Relaxed structures: Au3In with Co on 4 of 18 Au sites and Al on 3 of 6 In sites

The cell and atoms relaxed within their starting symmetry. The learned potential PET-MAD chose the sites of any additives.

The crystal (Al3Au14Co4In3), relaxed in r2SCAN:
24
Lattice="6.8494 0.0633 -0.0498 3.1953 6.6396 -0.0143 0.5312 1.4274 8.8236" pbc="T T T"
Au 4.413 4.864 0.382
Au 2.236 3.109 0.562
In 6.242 2.766 0.977
Au 4.117 0.869 1.377
Au 1.2 0.651 1.892
Al 9.094 5.561 2.022
Au 6.243 5.319 2.837
Au 4.196 3.307 2.943
Au 8.129 3.287 3.191
Co 5.91 1.081 3.444
Al 3.029 1.134 3.85
Co 3.807 5.787 4.093
Co 8.348 5.635 4.537
Al 5.96 3.678 4.89
Co 3.048 3.629 5.32
Au 0.912 1.62 5.473
Au 4.79 1.514 5.81
Au 5.94 6.129 5.857
In 3.092 5.932 6.754
Au 7.731 4.176 6.883
Au 4.915 3.871 7.459
In 2.72 2.05 7.793
Au 6.752 1.714 8.293
Au 7.696 6.6 8.507
